Relaxed point defects in Rb4YSc3S8 (R-3m)

Each is one defect in a periodic cell, named by the atoms that it adds and removes. Nearby atoms may have rearranged, and its site needn't be the most stable one. Unless it was free, the lattice is the bulk crystal's, which may come from another functional.

One S vacancy (Rb16S31Sc12Y4, charge +2), loosely relaxed in r2SCAN:
63
Lattice="-7.8139 -4.5114 7.6062 0 9.0227 7.6062 -7.8139 4.5114 -7.6062" pbc="T T T"
Rb -7.813 4.512 -7.577
S -9.632 3.463 -5.077
S -5.996 3.463 -5.074
S -7.813 6.605 -5.069
Y -11.722 2.255 -3.781
Y -3.905 2.253 -3.781
Y -7.813 9.024 -3.78
Rb -9.738 3.399 -0.015
Rb -5.889 3.398 -0.016
Rb -7.815 6.735 -0.016
S -11.633 2.306 2.323
S -3.993 2.306 2.324
S -7.814 8.924 2.324
S -9.713 -1.091 2.413
S -5.914 -1.091 2.412
S -7.813 2.178 2.36
S -13.616 5.67 2.413
S -9.834 5.678 2.358
S -5.794 5.678 2.357
S -2.011 5.67 2.413
S -11.717 8.956 2.413
S -3.91 8.956 2.411
Sc -13.406 1.282 3.643
Sc -2.22 1.281 3.643
Sc -7.814 10.972 3.642
Sc -9.706 1.122 3.809
Sc -5.922 1.122 3.809
Y -7.814 4.513 3.801
Sc -11.695 4.567 3.81
Sc -3.933 4.569 3.81
Sc -9.804 7.844 3.809
Sc -5.823 7.844 3.809
S -7.814 0.014 5.194
S -11.746 0.113 5.212
S -3.88 0.114 5.213
S -13.587 3.305 5.212
S -9.826 3.349 5.197
S -5.802 3.349 5.197
S -2.042 3.306 5.21
S -11.708 6.758 5.193
S -7.814 6.836 5.196
S -3.919 6.759 5.193
S -9.655 10.115 5.21
S -5.973 10.113 5.209
Rb -9.729 -1.106 7.601
Rb -5.898 -1.106 7.601
Rb -11.671 2.284 7.62
Rb -7.813 2.279 7.622
Rb -3.956 2.284 7.62
Rb -9.747 5.627 7.622
Rb -5.88 5.628 7.622
Rb -13.636 5.662 7.601
Rb -1.992 5.662 7.601
Rb -11.72 8.979 7.6
Rb -7.813 8.966 7.62
Rb -3.907 8.98 7.6
S -7.813 4.512 10.049
Sc -9.75 3.394 11.421
Sc -5.877 3.393 11.421
Sc -7.813 6.749 11.421
S -7.814 2.323 12.852
S -9.708 5.605 12.853
S -5.918 5.605 12.852

One Y vacancy (Rb16S32Sc12Y3, charge -3), relaxed in r2SCAN:
63
Lattice="-7.8139 -4.5114 7.6062 0 9.0227 7.6062 -7.8139 4.5114 -7.6062" pbc="T T T"
S -9.702 3.423 -5.239
S -5.919 3.42 -5.235
S -7.811 6.694 -5.238
S -7.81 4.511 -2.42
Rb -15.624 0 -0.002
Rb -11.68 0 -0.002
Rb -11.717 6.768 -0.003
Rb -9.783 10.117 -0.001
Rb -9.704 3.419 0.099
Rb -5.915 3.418 0.099
Rb -7.811 6.696 0.1
S -9.703 -1.125 2.378
S -5.918 -1.127 2.38
S -7.812 2.104 2.383
S -11.734 2.247 2.392
S -3.885 2.246 2.392
S -13.639 5.694 2.381
S -9.897 5.717 2.384
S -5.724 5.715 2.383
S -1.979 5.694 2.38
S -11.748 8.969 2.379
S -7.809 9.042 2.392
S -3.874 8.969 2.378
Sc -7.813 -2.238 3.777
Sc -13.658 1.139 3.823
Sc -1.964 1.134 3.823
Sc -9.703 1.239 3.802
Sc -5.922 1.238 3.8
Y -15.623 4.511 3.8
Sc -11.594 4.514 3.799
Sc -4.025 4.508 3.8
Sc -9.7 7.79 3.8
Sc -5.918 7.783 3.8
Sc -13.656 7.89 3.78
Y -11.716 11.279 3.8
Sc -7.812 11.262 3.823
S -7.81 -0.017 5.21
S -11.749 0.054 5.22
S -3.874 0.053 5.222
S -13.641 3.331 5.224
S -9.896 3.31 5.218
S -5.725 3.309 5.217
S -1.982 3.332 5.221
S -11.735 6.777 5.209
S -3.886 6.776 5.208
S -7.81 6.92 5.217
S -9.703 10.148 5.223
S -5.919 10.154 5.221
Rb -7.811 2.327 7.501
Rb -9.704 5.608 7.502
Rb -5.916 5.608 7.502
Rb -9.783 -1.092 7.603
Rb -5.838 -1.092 7.605
Rb -11.716 2.256 7.603
Rb -13.651 5.607 7.605
Rb -7.81 9.023 7.603
Rb -3.944 9.023 7.603
S -7.809 4.513 10.021
Sc -9.778 3.379 11.385
Y -11.715 6.766 11.406
S -7.812 2.329 12.838
S -9.7 5.603 12.842
S -5.921 5.605 12.839

One Y vacancy (Rb16S32Sc12Y3, charge -2, atomic moments summing to 0.6 μB), relaxed in r2SCAN:
63
Lattice="-7.8139 -4.5114 7.6062 0 9.0227 7.6062 -7.8139 4.5114 -7.6062" pbc="T T T"
S -9.7 3.422 -5.227
S -5.922 3.424 -5.23
S -7.809 6.696 -5.226
Sc -7.808 2.254 -3.784
S -7.813 4.519 -2.413
Rb -11.691 0.001 -0.001
Rb -7.81 0.001 -0.003
Rb -3.928 0.001 -0.003
Rb -9.776 10.131 -0.002
Rb -9.714 3.419 0.089
Rb -5.907 3.42 0.086
Rb -7.809 6.718 0.092
S -9.702 -1.126 2.376
S -5.918 -1.127 2.369
S -7.809 2.113 2.399
S -11.735 2.249 2.396
S -3.888 2.249 2.393
S -13.629 5.688 2.379
S -9.883 5.718 2.414
S -5.74 5.712 2.412
S -1.987 5.69 2.374
S -11.734 8.963 2.382
S -3.881 8.964 2.38
S -7.812 9.051 2.406
Y -11.721 -2.254 3.8
Y -3.905 -2.253 3.8
Sc -13.662 1.132 3.818
Sc -1.961 1.134 3.815
Sc -9.718 1.195 3.787
Sc -5.907 1.188 3.782
Sc -11.633 4.509 3.808
Sc -3.986 4.516 3.794
Sc -9.714 7.836 3.821
Sc -5.903 7.83 3.811
Sc -13.662 7.889 3.784
S -7.811 -0.025 5.195
S -11.735 0.06 5.223
S -3.886 0.063 5.222
S -13.637 3.333 5.223
S -9.881 3.311 5.19
S -5.739 3.307 5.186
S -1.991 3.334 5.222
S -11.735 6.777 5.208
S -3.888 6.777 5.205
S -7.81 6.912 5.202
S -5.918 10.147 5.229
S -9.704 10.154 5.228
Rb -7.811 2.307 7.51
Rb -9.714 5.605 7.514
Rb -5.906 5.604 7.513
Rb -7.81 -4.51 7.604
Rb -9.775 -1.107 7.602
Rb -5.847 -1.107 7.601
Rb -11.717 2.257 7.603
Rb -3.903 2.257 7.604
Rb -13.658 5.618 7.607
S -7.81 4.507 10.014
Y -7.812 0.004 11.407
Sc -9.771 3.376 11.391
Sc -7.808 6.77 11.386
S -7.809 2.33 12.832
S -9.702 5.601 12.826
S -5.919 5.598 12.83

One Sc vacancy (Rb16S32Sc11Y4, charge -3), loosely relaxed in r2SCAN:
63
Lattice="-7.8139 -4.5114 7.6062 0 9.0227 7.6062 -7.8139 4.5114 -7.6062" pbc="T T T"
S -9.692 3.368 -5.221
S -5.915 3.429 -5.245
S -7.803 6.685 -5.245
Sc -7.814 2.255 -3.805
Y -3.906 2.254 -3.794
Sc -5.878 5.646 -3.796
S -7.771 4.475 -2.42
Rb -9.733 3.415 -0.002
Rb -3.906 6.74 0.047
Rb -7.815 6.766 -0.003
Rb -5.896 10.12 -0.005
Rb -5.79 3.418 0.103
Rb -2.027 3.419 0.104
S -5.934 5.807 2.313
S -1.878 5.808 2.314
S -3.909 8.999 2.337
S -9.713 -1.083 2.359
S -5.939 -1.146 2.383
S -3.907 2.052 2.393
S -7.829 2.176 2.366
S -11.721 2.255 2.393
S -13.6 5.673 2.403
S -9.845 5.672 2.399
S -11.719 8.938 2.386
S -7.858 9.059 2.414
Sc -9.754 1.131 3.81
Sc -5.81 1.185 3.815
Sc -2.006 1.188 3.817
Sc -11.721 4.511 3.801
Y -7.705 4.515 3.799
Y -0.112 4.508 3.8
Sc -5.811 7.832 3.783
Sc -2.005 7.835 3.785
Sc -9.75 7.886 3.79
S -7.858 -0.036 5.186
S -11.724 0.083 5.215
S -13.599 3.349 5.2
S -9.842 3.349 5.197
S -11.722 6.768 5.208
S -7.828 6.847 5.24
S -3.908 6.969 5.206
S -9.716 10.103 5.239
S -5.936 10.166 5.216
S -3.908 0.022 5.264
S -5.938 3.214 5.283
S -1.882 3.216 5.286
Rb -5.787 5.604 7.496
Rb -2.027 5.604 7.497
Rb -5.898 -1.098 7.606
Rb -7.817 2.253 7.604
Rb -3.908 2.282 7.552
Rb -9.733 5.607 7.602
Rb -11.722 9.022 7.604
Rb -7.769 9.022 7.603
Rb -3.908 9.021 7.604
Rb -0.046 9.022 7.602
S -7.771 4.547 10.02
Sc -5.876 3.379 11.396
Sc -7.814 6.766 11.406
Y -3.909 6.769 11.394
S -7.801 2.334 12.841
S -5.915 5.594 12.847
S -9.692 5.655 12.823

One Sc vacancy (Rb16S32Sc11Y4, charge -2, atomic moments summing to 0.6 μB), loosely relaxed in r2SCAN:
63
Lattice="-7.8139 -4.5114 7.6062 0 9.0227 7.6062 -7.8139 4.5114 -7.6062" pbc="T T T"
S -9.7 3.376 -5.226
S -5.92 3.43 -5.238
S -7.807 6.686 -5.234
Sc -9.776 5.647 -3.769
Sc -5.869 5.644 -3.799
S -7.769 4.469 -2.41
Rb -9.742 3.398 0.004
Rb -7.815 6.766 -0.003
Rb -3.906 6.764 0.036
Rb -5.887 10.136 -0.009
Rb -5.802 3.426 0.094
Rb -2.014 3.426 0.092
S -5.914 5.813 2.344
S -1.902 5.806 2.334
S -3.906 9.011 2.348
S -9.71 -1.081 2.371
S -5.927 -1.127 2.386
S -3.905 2.058 2.433
S -7.821 2.173 2.371
S -11.722 2.254 2.401
S -13.602 5.672 2.397
S -9.833 5.672 2.402
S -11.722 8.93 2.372
S -7.861 9.064 2.404
Y -11.723 -2.238 3.808
Sc -9.76 1.135 3.809
Sc -5.859 1.149 3.848
Sc -11.722 4.51 3.799
Y -7.732 4.502 3.806
Y -0.084 4.517 3.793
Sc -9.762 7.891 3.793
Sc -5.854 7.888 3.763
Y -11.721 11.257 3.791
Sc -7.815 11.278 3.8
S -7.863 -0.045 5.197
S -11.721 0.09 5.226
S -13.61 3.35 5.2
S -9.842 3.351 5.203
S -11.722 6.766 5.198
S -7.822 6.845 5.226
S -3.911 6.963 5.167
S -9.708 10.105 5.233
S -5.931 10.158 5.221
S -3.91 0.009 5.251
S -5.913 3.216 5.266
S -1.903 3.209 5.257
Rb -5.801 5.597 7.509
Rb -2.015 5.597 7.506
Rb -5.889 -1.113 7.609
Rb -7.814 2.254 7.603
Rb -3.909 2.256 7.563
Rb -9.741 5.625 7.598
Rb -11.722 9.021 7.603
Rb -7.788 9.022 7.604
Rb -3.908 9.022 7.603
Rb -0.028 9.022 7.602
S -7.767 4.554 10.009
Sc -9.772 3.363 11.359
Sc -5.868 3.377 11.397
Sc -7.814 6.766 11.406
S -7.807 2.337 12.834
S -9.702 5.639 12.821
S -5.92 5.591 12.837

One interstitial S atom (Rb16S33Sc12Y4, charge -2), relaxed in r2SCAN:
65
Lattice="-7.8139 -4.5114 7.6062 0 9.0227 7.6062 -7.8139 4.5114 -7.6062" pbc="T T T"
S -5.908 3.409 -5.251
S -9.723 3.407 -5.248
S -7.813 6.718 -5.244
Sc -7.815 2.28 -3.797
Sc -9.748 5.625 -3.797
Sc -5.883 5.624 -3.796
S -7.816 4.512 -2.515
Rb -10.125 3.182 -0.076
Rb -5.479 3.163 -0.082
Rb -7.817 7.156 -0.072
Rb -11.703 0.008 0.037
Rb -7.814 0.045 -0.038
Rb -3.922 0.005 0.038
Rb -0.002 0.002 0.006
Rb -13.658 3.392 0.038
Rb -1.966 3.394 0.039
Rb -3.938 6.749 -0.037
Rb -9.767 10.13 0.035
Rb -5.86 10.128 0.035
S -7.793 4.478 0.865
S -9.688 -1.134 2.379
S -5.94 -1.133 2.379
S -13.643 5.707 2.381
S -1.987 5.709 2.379
S -11.764 8.962 2.382
S -3.861 8.959 2.38
S -7.816 1.883 2.526
S -11.758 2.238 2.472
S -3.871 2.237 2.476
S -10.079 5.817 2.498
S -5.545 5.822 2.513
S -7.816 9.063 2.467
Y -7.814 4.507 3.418
Sc -7.814 -2.253 3.829
Sc -9.75 1.113 3.848
Sc -5.882 1.112 3.849
Sc -11.718 4.536 3.843
Sc -3.906 4.538 3.847
Sc -13.676 7.893 3.822
Sc -9.787 7.876 3.839
Sc -5.841 7.881 3.843
Sc -1.954 7.892 3.825
S -11.713 0.058 5.199
S -3.915 0.06 5.203
S -13.622 3.361 5.197
S -9.8 3.365 5.173
S -5.832 3.367 5.171
S -2.008 3.358 5.201
S -7.815 6.804 5.171
S -9.724 10.111 5.194
S -5.907 10.112 5.194
S -7.815 -0.078 5.3
S -11.787 6.806 5.288
S -3.842 6.807 5.294
Rb -3.89 2.245 7.57
Rb -7.816 2.303 7.572
Rb -9.731 5.621 7.567
Rb -5.902 5.622 7.569
S -7.816 4.516 10.054
Y -7.817 0.02 11.396
Y -11.706 6.76 11.387
Y -3.924 6.762 11.392
S -7.813 2.326 12.857
S -9.713 5.605 12.854
S -5.918 5.603 12.855

One interstitial S atom (Rb16S33Sc12Y4, charge -1, atomic moments summing to 0.7 μB), loosely relaxed in r2SCAN:
65
Lattice="-7.8139 -4.5114 7.6062 0 9.0227 7.6062 -7.8139 4.5114 -7.6062" pbc="T T T"
S -9.729 3.406 -5.229
S -5.926 3.418 -5.245
S -7.817 6.69 -5.248
Sc -7.833 2.279 -3.801
Sc -9.754 5.61 -3.8
Sc -5.871 5.633 -3.815
S -7.799 4.517 -2.459
Rb -5.478 2.992 -0.167
Rb -7.958 7.305 -0.172
Rb -11.701 0.035 0.014
Rb -13.631 3.383 0.018
Rb -9.708 3.413 0.025
Rb -1.946 3.383 0.018
Rb -4.049 6.684 -0.029
Rb -5.856 10.16 0.016
S -7.2 4.876 1.106
S -9.705 -1.134 2.376
S -5.936 -1.128 2.394
S -11.723 2.252 2.42
S -13.651 5.701 2.373
S -2.024 5.685 2.373
S -3.906 8.937 2.371
S -11.759 8.955 2.39
S -7.841 1.978 2.46
S -3.892 2.209 2.462
S -10.021 5.749 2.455
S -7.843 9.055 2.461
S -5.562 5.806 2.585
Y -7.824 4.5 3.616
Sc -9.766 1.114 3.819
Sc -5.891 1.092 3.834
Sc -11.732 4.518 3.818
Sc -9.814 7.884 3.829
Sc -1.985 7.879 3.815
Y -11.738 11.264 3.822
Sc -3.897 4.477 3.853
Sc -5.881 7.917 3.851
S -7.82 -0.067 5.246
S -11.719 0.047 5.176
S -3.895 0.048 5.233
S -9.844 3.341 5.199
S -5.84 3.328 5.201
S -2.05 3.349 5.164
S -13.629 3.362 5.176
S -11.778 6.791 5.244
S -7.85 6.808 5.194
S -9.717 10.132 5.234
S -5.939 10.082 5.165
S -3.884 6.777 5.259
Rb -7.857 2.268 7.582
Rb -3.93 2.253 7.59
Rb -9.777 5.597 7.581
Rb -5.919 5.606 7.588
Rb -2.002 5.66 7.631
Rb -7.827 9 7.589
Rb -3.915 8.969 7.63
Rb -0.014 9.014 7.601
S -7.838 4.496 10.045
Y -7.826 0.006 11.362
Sc -5.883 3.378 11.421
Y -11.718 6.748 11.362
Sc -7.831 6.748 11.422
S -7.839 2.301 12.839
S -9.74 5.594 12.843
S -5.944 5.591 12.843

One interstitial Rb atom (Rb17S32Sc12Y4, charge +1), relaxed in r2SCAN:
65
Lattice="-7.8139 -4.5114 7.6062 0 9.0227 7.6062 -7.8139 4.5114 -7.6062" pbc="T T T"
S -9.71 3.412 -5.218
S -5.917 3.412 -5.219
S -7.814 6.692 -5.221
Y -11.724 2.248 -3.78
Y -3.906 2.246 -3.78
Sc -5.866 5.654 -3.8
S -7.813 4.574 -2.459
Rb -7.816 2.378 -0.506
Rb -11.721 -0.011 0.02
Rb -3.907 -0.01 0.02
Rb -7.813 6.773 0.005
Rb -9.752 10.159 -0.008
Rb -5.874 10.159 -0.007
Rb -7.814 13.501 -0.001
Rb -10.397 3.713 0.167
Rb -5.233 3.713 0.168
S -9.728 -1.116 2.43
S -5.9 -1.116 2.428
S -7.812 2.147 2.441
S -13.592 5.662 2.365
S -9.835 5.712 2.415
S -5.792 5.712 2.417
S -2.034 5.663 2.365
S -11.714 8.956 2.405
S -7.813 9.022 2.41
S -3.912 8.955 2.404
S -11.76 2.234 2.462
S -3.867 2.234 2.462
Sc -7.813 11.266 3.669
Sc -9.762 1.119 3.817
Sc -5.865 1.117 3.818
Sc -1.947 1.142 3.806
Sc -11.74 4.522 3.842
Y -7.815 4.495 3.792
Sc -3.886 4.522 3.842
Sc -9.777 7.883 3.81
Sc -5.849 7.885 3.81
S -7.815 -0.011 5.194
S -11.68 0.099 5.192
S -3.946 0.1 5.193
S -9.831 3.348 5.21
S -5.797 3.348 5.209
S -13.623 3.354 5.226
S -2.005 3.354 5.227
S -11.73 6.768 5.199
S -7.813 6.79 5.177
S -3.899 6.767 5.2
S -9.723 10.077 5.218
S -5.907 10.079 5.22
Rb -9.662 -1.161 7.595
Rb -5.966 -1.162 7.594
Rb -7.813 2.257 7.598
Rb -11.695 2.357 7.598
Rb -3.933 2.358 7.597
Rb -9.82 5.579 7.603
Rb -5.807 5.578 7.604
Rb -7.814 8.459 7.714
S -7.814 4.521 10.013
Y -7.814 0.006 11.393
Sc -9.766 3.379 11.402
Sc -5.862 3.379 11.401
Sc -7.813 6.741 11.441
S -7.813 2.328 12.8
S -9.705 5.583 12.841
S -5.922 5.581 12.841

One interstitial Y atom (Rb16S32Sc12Y5, charge +3), loosely relaxed in r2SCAN:
65
Lattice="-7.8139 -4.5114 7.6062 0 9.0227 7.6062 -7.8139 4.5114 -7.6062" pbc="T T T"
S -5.91 3.481 -5.382
S -7.755 6.672 -5.386
S -9.797 3.364 -5.14
Y -11.736 2.245 -3.655
Sc -5.863 5.634 -3.54
S -7.815 4.508 -2.469
S -13.679 1.124 -1.838
Rb -7.646 -0.01 0.021
Rb -4.058 -0.009 0.022
Rb -9.726 3.406 -0.026
Rb -5.859 3.395 -0.004
Rb -2 3.406 -0.037
Rb -7.801 6.759 -0.005
Rb -3.92 6.758 -0.014
Rb -11.644 6.916 0.021
Rb -9.849 10.022 0.023
Rb -5.864 10.096 -0.037
Y -13.653 1.139 0.861
S -11.791 2.213 2.247
S -9.622 -1.128 2.42
S -7.811 2.18 2.363
S -3.907 2.251 2.395
S -9.83 5.679 2.364
S -5.79 5.679 2.392
S -2.017 5.682 2.361
S -13.602 5.764 2.42
S -3.904 8.941 2.359
S -7.819 9.021 2.396
S -5.929 -1.149 2.534
S -11.775 8.972 2.534
Sc -9.693 1.112 3.785
Sc -2.039 1.103 3.796
Sc -5.856 1.17 3.775
Y -7.799 4.518 3.8
Sc -3.915 4.522 3.798
Sc -11.697 4.58 3.783
Sc -9.728 7.876 3.776
Sc -5.853 7.88 3.8
Sc -1.981 7.88 3.784
Sc -7.879 11.215 3.794
Sc -7.87 -2.221 3.871
Sc -13.67 7.826 3.873
S -9.877 3.319 5.127
S -1.975 3.317 5.14
S -5.929 10.16 5.14
S -11.715 0.07 5.168
S -7.872 0.067 5.178
S -3.866 0.147 5.222
S -13.61 3.349 5.169
S -5.796 3.341 5.233
S -11.691 6.678 5.178
S -7.82 6.842 5.233
S -3.894 6.77 5.199
S -9.619 10.111 5.224
Rb -5.878 -0.411 7.437
Rb -11.108 8.645 7.438
Rb -0.594 8.677 7.476
Rb -7.896 2.406 7.63
Rb -9.677 5.491 7.632
Rb -5.85 5.646 7.665
S -7.739 4.552 10.176
Y -7.827 0.026 11.366
Y -11.701 6.737 11.366
S -7.83 2.256 12.806
S -9.771 5.624 12.809

One interstitial Y atom (Rb16S32Sc12Y5, charge +2, atomic moments summing to 0.7 μB), loosely relaxed in r2SCAN:
65
Lattice="-7.8139 -4.5114 7.6062 0 9.0227 7.6062 -7.8139 4.5114 -7.6062" pbc="T T T"
S -5.91 3.429 -5.397
S -7.804 6.676 -5.364
S -9.803 3.355 -5.154
Y -11.743 2.253 -3.646
Sc -5.868 5.658 -3.605
S -7.829 4.479 -2.441
S -13.682 1.141 -1.834
Rb -7.66 0.004 0.022
Rb -4.044 0.006 0.024
Rb -9.74 3.397 -0.029
Rb -5.858 3.413 -0.02
Rb -1.985 3.398 -0.036
Rb -7.788 6.743 -0.022
Rb -3.933 6.747 -0.024
Rb -11.646 6.904 0.018
Rb -9.843 10.028 0.021
Rb -5.864 10.092 -0.035
Y -13.646 1.139 0.939
S -11.731 2.228 2.274
S -9.624 -1.137 2.411
S -7.807 2.187 2.361
S -3.912 2.26 2.394
S -9.831 5.68 2.361
S -5.791 5.679 2.397
S -2.014 5.686 2.355
S -13.607 5.758 2.409
S -3.896 8.948 2.365
S -7.825 9.021 2.396
S -5.923 -1.146 2.52
S -11.775 8.977 2.529
Sc -9.728 1.116 3.778
Sc -1.998 1.103 3.784
Sc -5.855 1.173 3.772
Y -7.805 4.512 3.791
Sc -3.906 4.512 3.792
Sc -11.701 4.551 3.788
Sc -9.73 7.871 3.771
Sc -5.855 7.888 3.793
Sc -1.976 7.873 3.781
Sc -7.878 11.242 3.806
Sc -7.859 -2.211 3.882
Sc -13.67 7.822 3.865
S -9.861 3.326 5.147
S -5.928 10.148 5.146
S -11.704 0.054 5.198
S -7.873 0.065 5.175
S -3.861 0.146 5.218
S -5.798 3.349 5.234
S -1.987 3.325 5.154
S -13.611 3.379 5.187
S -11.696 6.68 5.174
S -7.817 6.841 5.232
S -3.898 6.773 5.198
S -9.628 10.104 5.218
Rb -5.878 -0.434 7.428
Rb -11.138 8.654 7.44
Rb -0.564 8.688 7.478
Rb -7.893 2.394 7.625
Rb -9.684 5.5 7.631
Rb -5.851 5.646 7.659
S -7.741 4.553 10.17
Y -7.825 0.007 11.369
Y -11.708 6.764 11.378
S -7.824 2.255 12.805
S -9.77 5.617 12.8

One interstitial Sc atom (Rb16S32Sc13Y4, charge +3), relaxed in r2SCAN:
65
Lattice="-7.8139 -4.5114 7.6062 0 9.0227 7.6062 -7.8139 4.5114 -7.6062" pbc="T T T"
S -9.706 3.417 -5.241
S -5.926 3.417 -5.205
S -7.819 6.692 -5.204
Y -11.722 2.256 -3.789
Sc -7.872 2.336 -3.792
Sc -9.726 5.546 -3.793
S -7.805 4.515 -2.407
Rb -15.577 0.028 0.034
Rb -11.721 0.015 -0.002
Rb -7.866 0.027 0.033
Rb -13.663 3.375 -0.001
Rb -9.777 3.377 -0.001
Rb -5.873 3.352 -0.001
Rb -1.942 3.353 -0.001
Rb -11.72 6.706 0.036
Rb -7.841 6.771 -0.001
Rb -5.877 10.175 -0.003
S -5.9 5.613 2.325
S -1.911 5.62 2.327
S -3.919 9.062 2.338
S -9.702 -1.098 2.401
S -5.924 -1.095 2.364
S -7.809 2.179 2.403
S -3.906 2.171 2.412
S -11.72 2.256 2.419
S -13.613 5.68 2.401
S -9.827 5.68 2.402
S -11.72 8.951 2.368
S -7.885 9.066 2.41
Sc -3.908 6.759 2.707
Y -11.721 -2.158 3.825
Sc -7.757 -2.179 3.814
Sc -5.902 1.034 3.814
Sc -13.673 1.127 3.764
Sc -9.767 1.126 3.765
Y -15.543 4.461 3.823
Sc -11.72 4.511 3.766
Y -7.896 4.462 3.824
Sc -13.576 7.903 3.812
Sc -9.864 7.903 3.814
Sc -3.906 4.037 3.982
Sc -6.261 8.131 3.972
S -3.906 6.757 5.06
S -7.824 0.001 5.199
S -11.721 0.073 5.212
S -3.907 0.064 5.211
S -13.611 3.348 5.209
S -9.83 3.347 5.208
S -11.721 6.758 5.199
S -9.712 10.118 5.209
S -5.841 3.288 5.26
S -1.972 3.288 5.26
S -7.879 6.829 5.257
S -5.95 10.177 5.259
Rb -11.721 2.256 7.3
Rb -7.784 2.257 7.604
Rb -9.755 5.661 7.605
Rb -5.837 5.65 7.597
Rb -1.979 5.651 7.596
Rb -3.908 8.99 7.596
S -7.747 4.551 10.016
Sc -9.364 3.611 11.583
S -5.918 5.604 12.815
S -7.745 2.317 12.866
S -9.68 5.663 12.864

One interstitial Sc atom (Rb16S32Sc13Y4, charge +2, atomic moments summing to 0.8 μB), loosely relaxed in r2SCAN:
65
Lattice="-7.8139 -4.5114 7.6062 0 9.0227 7.6062 -7.8139 4.5114 -7.6062" pbc="T T T"
S -9.708 3.42 -5.231
S -5.922 3.416 -5.206
S -7.809 6.686 -5.211
Y -11.721 2.258 -3.792
Sc -7.868 2.327 -3.792
Sc -9.75 5.583 -3.788
S -7.808 4.512 -2.408
Rb -15.59 0.022 0.033
Rb -11.721 0.011 0.002
Rb -7.853 0.021 0.032
Rb -13.671 3.387 0.003
Rb -9.771 3.387 0.004
Rb -5.869 3.352 0.007
Rb -1.946 3.353 0.007
Rb -11.72 6.723 0.019
Rb -7.856 6.779 -0.011
Rb -5.876 10.161 0.007
S -5.969 5.627 2.3
S -1.843 5.631 2.299
S -3.913 9.033 2.346
S -9.706 -1.097 2.4
S -5.92 -1.093 2.375
S -7.818 2.173 2.395
S -3.907 2.175 2.406
S -11.72 2.252 2.418
S -13.606 5.682 2.405
S -9.834 5.683 2.405
S -11.721 8.952 2.372
S -7.881 9.063 2.42
Sc -3.907 6.688 2.7
Y -11.721 -2.19 3.818
Sc -7.761 -2.187 3.814
Sc -13.684 1.127 3.77
Sc -9.757 1.127 3.769
Sc -5.879 1.07 3.819
Y -15.567 4.463 3.823
Sc -11.72 4.513 3.764
Y -7.875 4.462 3.823
Sc -13.585 7.903 3.813
Sc -9.856 7.904 3.814
Sc -3.907 4.143 3.961
Sc -6.221 8.098 3.964
S -3.906 6.779 5.096
S -7.821 -0.001 5.198
S -11.721 0.061 5.199
S -3.907 0.057 5.219
S -13.606 3.347 5.206
S -9.836 3.346 5.207
S -11.721 6.759 5.205
S -9.715 10.118 5.218
S -5.862 3.287 5.263
S -1.951 3.287 5.263
S -7.885 6.829 5.258
S -5.953 10.174 5.255
Rb -11.722 2.246 7.305
Rb -7.771 2.267 7.595
Rb -9.754 5.648 7.614
Rb -5.834 5.648 7.591
Rb -1.98 5.648 7.59
Rb -3.908 9.001 7.602
S -7.748 4.55 10.026
Sc -9.405 3.581 11.573
S -5.914 5.606 12.823
S -7.741 2.318 12.867
S -9.676 5.662 12.861

S in place of one Rb atom (Rb15S33Sc12Y4, charge +1), loosely relaxed in r2SCAN:
64
Lattice="-7.8139 -4.5114 7.6062 0 9.0227 7.6062 -7.8139 4.5114 -7.6062" pbc="T T T"
S -9.641 3.382 -5.268
S -7.772 6.715 -5.216
Y -3.911 2.202 -3.661
S -7.742 4.447 -2.552
Rb -13.581 3.252 -0.021
Rb -9.857 3.266 -0.021
Rb -5.894 3.399 0.007
Rb -7.818 6.737 -0.039
S -6.003 -1.124 2.334
S -13.413 -0.809 2.291
S -9.972 -0.825 2.348
S -13.618 5.672 2.338
S -9.819 5.68 2.335
S -11.722 8.945 2.301
S -7.851 2.208 2.393
S -3.909 2.237 2.374
S -5.784 5.694 2.366
S -2.032 5.69 2.363
S -7.793 9.048 2.378
S -3.904 9.017 2.424
S -11.715 2.368 2.514
Sc -9.8 7.87 3.737
Sc -5.883 1.125 3.758
Sc -1.934 1.124 3.753
Sc -3.907 4.492 3.776
Sc -11.718 4.621 3.795
Y -7.794 4.551 3.777
Sc -5.861 7.882 3.782
Sc -1.956 7.872 3.788
Sc -13.617 1.34 3.905
Sc -9.816 1.346 3.914
Sc -7.989 11.126 3.882
S -7.889 -0.061 5.063
S -3.908 0.052 5.139
S -11.72 6.831 5.125
S -5.802 3.323 5.174
S -2.014 3.318 5.174
S -3.911 6.755 5.162
S -7.816 6.873 5.178
S -9.784 10.076 5.182
S -5.968 10.124 5.221
S -11.723 0.12 5.266
S -13.621 3.464 5.27
S -9.815 3.467 5.277
Rb -3.909 2.217 7.545
Rb -5.887 5.611 7.547
Rb -1.933 5.612 7.544
Rb -9.737 -1.117 7.614
Rb -7.801 2.221 7.573
Rb -11.72 2.337 7.638
Rb -13.621 5.772 7.58
Rb -9.805 5.762 7.578
Rb -15.519 9.033 7.577
Rb -7.941 9.04 7.575
Rb -3.916 8.983 7.601
S -11.672 8.226 8.731
S -7.842 4.53 9.989
Sc -5.83 3.357 11.343
Y -3.921 6.763 11.319
Y -7.836 0.036 11.382
Sc -7.654 6.613 11.485
S -7.808 2.356 12.789
S -9.67 5.604 12.83
S -5.86 5.555 12.791
